Relaxed structures from a DFT study of Se on N's site at the I2 stacking fault on (0001) in InN (P63mc)

They can include metastable forms and reference structures, such as a clean host or a free molecule. Learned potentials proposed many of the starting structures, and made any amorphous part.

A guest at one site (In96N95Se, charge +1), relaxed in r2SCAN:
192
Lattice="10.6427 -6.1446 0 0 12.2892 0 -1.7738 -1.0241 22.9259" pbc="T T T"
In 3.858 -0.178 0.117
In 1.774 3.431 0.117
In 10.332 5.966 0.117
N 5.326 -3.076 2.155
N 8.873 -3.074 2.158
N -0.036 -0.02 2.223
N 3.584 -0.02 2.223
N 7.101 -0.001 2.155
N 1.774 3.114 2.223
N 5.318 3.071 2.159
N 8.865 3.069 2.155
N 7.09 6.143 2.155
N -0.001 6.151 2.155
N 3.549 6.151 2.155
N 1.774 9.222 2.158
In 1.774 1.025 2.822
In 8.839 -5.106 2.898
In 3.551 -2.081 2.898
In 7.095 -2.048 2.86
In 5.352 1.039 2.898
In 8.869 1.025 2.87
In -0.027 4.116 2.898
In 3.575 4.116 2.898
In 7.096 4.097 2.86
In 1.774 7.169 2.86
In 5.322 7.169 2.87
In -0.003 10.208 2.898
N 8.862 -5.116 5.047
N 3.548 -2.056 5.047
N 7.095 -2.048 5.022
N 1.774 1.024 4.991
N 5.329 1.029 5.047
N 8.87 1.025 5.029
N -0.007 4.101 5.047
N 3.555 4.101 5.047
N 7.097 4.098 5.022
N 1.773 7.169 5.022
N 5.323 7.169 5.029
N 0 10.233 5.047
In 5.328 -3.073 5.733
In 8.863 -3.068 5.74
In 0.005 0.003 5.715
In 3.543 0.003 5.714
In 7.101 -0.004 5.73
In 1.774 3.067 5.714
In 5.329 3.077 5.739
In 8.863 3.072 5.734
In 7.091 6.14 5.734
In 0.002 6.151 5.733
In 3.546 6.152 5.73
In 1.774 9.21 5.74
N 5.323 -3.071 7.892
N 8.869 -3.072 7.896
N 0.002 0.002 7.878
N 3.545 0.002 7.877
N 7.098 -0.001 7.888
N 1.774 3.069 7.877
N 5.325 3.075 7.895
N 8.868 3.074 7.892
N 0.002 6.146 7.892
N 3.547 6.148 7.888
N 7.095 6.143 7.892
N 1.773 9.217 7.896
In 8.872 -5.123 8.583
In 3.548 -2.044 8.582
In 7.096 -2.047 8.587
In 1.773 1.024 8.581
In 5.32 1.022 8.575
In 8.869 1.025 8.583
In 0.003 4.095 8.582
In 3.545 4.097 8.575
In 7.097 4.098 8.593
In 1.775 7.17 8.587
In 5.321 7.169 8.583
In -0.001 10.246 8.583
N 5.321 1.022 10.743
N 8.868 1.026 10.749
N 3.545 4.098 10.743
N 5.322 7.167 10.749
N 8.872 -5.122 10.753
N 3.547 -2.045 10.752
N 7.098 -2.047 10.752
N 1.773 1.024 10.751
N 0.002 4.095 10.752
N 7.097 4.098 10.761
N 1.776 7.171 10.752
N 0 10.245 10.753
In 7.095 -4.096 11.441
In 5.324 -1.024 11.446
In 8.871 -1.021 11.446
In 7.091 2.046 11.446
In 3.55 2.05 11.437
In 1.774 5.124 11.446
In 5.317 5.119 11.446
In 0 8.193 11.441
In 3.551 8.194 11.446
In 1.773 -1.022 11.454
In 0.001 2.047 11.454
In 8.871 5.122 11.458
N 7.089 -4.093 13.609
N 1.774 -1.023 13.633
N 5.328 -1.026 13.616
N 8.87 -1.017 13.616
N 0 2.049 13.633
N 7.089 2.044 13.616
N 3.554 2.052 13.606
N 1.774 5.128 13.616
N 5.314 5.118 13.616
N 8.869 5.121 13.636
N 0 8.187 13.609
N 3.554 8.191 13.616
In 5.321 -3.071 14.315
In 8.857 -3.064 14.295
In 0 0.001 14.327
In 3.56 0.008 14.294
In 7.096 0 14.316
In 1.786 3.081 14.294
In 5.322 3.073 14.315
In 8.867 3.058 14.295
In 0 6.144 14.315
In 3.547 6.146 14.316
In 7.081 6.152 14.295
In 1.774 9.204 14.295
N 5.322 -3.072 16.484
N 8.845 -3.054 16.459
N 0 0.001 16.525
N 3.574 0.013 16.459
N 7.095 0 16.484
N 8.865 3.044 16.46
N 1.798 3.09 16.459
N 5.32 3.072 16.484
N 0 6.147 16.484
N 3.547 6.146 16.484
N 7.068 6.157 16.46
N 1.777 9.189 16.46
In 1.824 -1.052 17.086
In 0 2.107 17.086
In 8.819 5.092 17.086
In 7.095 -4.095 17.173
In 5.329 -1.027 17.171
In 8.868 -1.015 17.171
In 3.548 2.049 17.173
In 7.088 2.044 17.171
In 1.774 5.13 17.171
In 5.313 5.117 17.171
In 0 8.193 17.173
In 3.555 8.189 17.171
N 7.106 -4.102 19.35
N 1.823 -1.052 19.259
N 5.324 -1.03 19.342
N 8.874 -1.017 19.342
N 0 2.106 19.259
N 7.088 2.05 19.342
N 1.769 5.127 19.342
N 5.319 5.114 19.342
N 8.82 5.093 19.258
N 3.555 8.195 19.342
N 3.537 2.043 19.35
N 0 8.206 19.35
In 0 0.001 19.569
In 5.329 -3.076 20.037
In 8.873 -3.064 20.029
In 3.552 -0.007 20.029
In 7.095 0.001 20.017
In 1.769 3.08 20.029
In 5.314 3.069 20.037
In 8.86 3.073 20.029
In 3.547 6.145 20.017
In 7.091 6.138 20.029
In 0 6.154 20.037
In 1.782 9.218 20.029
N 5.34 -3.083 22.211
N 8.834 -3.003 22.205
Se 0 0 22.16
N 3.625 -0.004 22.205
N 7.095 0.001 22.183
N 8.826 3.008 22.205
N 1.808 3.142 22.205
N 5.302 3.062 22.211
N 3.547 6.145 22.183
N 7.018 6.141 22.205
N 0 6.167 22.211
N 1.816 9.153 22.205
In 7.11 -4.104 22.918
In 5.384 -1.044 22.914
In 8.855 -0.959 22.913
In 3.533 2.04 22.919
In 7.046 2.005 22.913
In 5.258 5.1 22.913
In 1.787 5.186 22.914
In 3.597 8.149 22.913
In 0 8.21 22.918
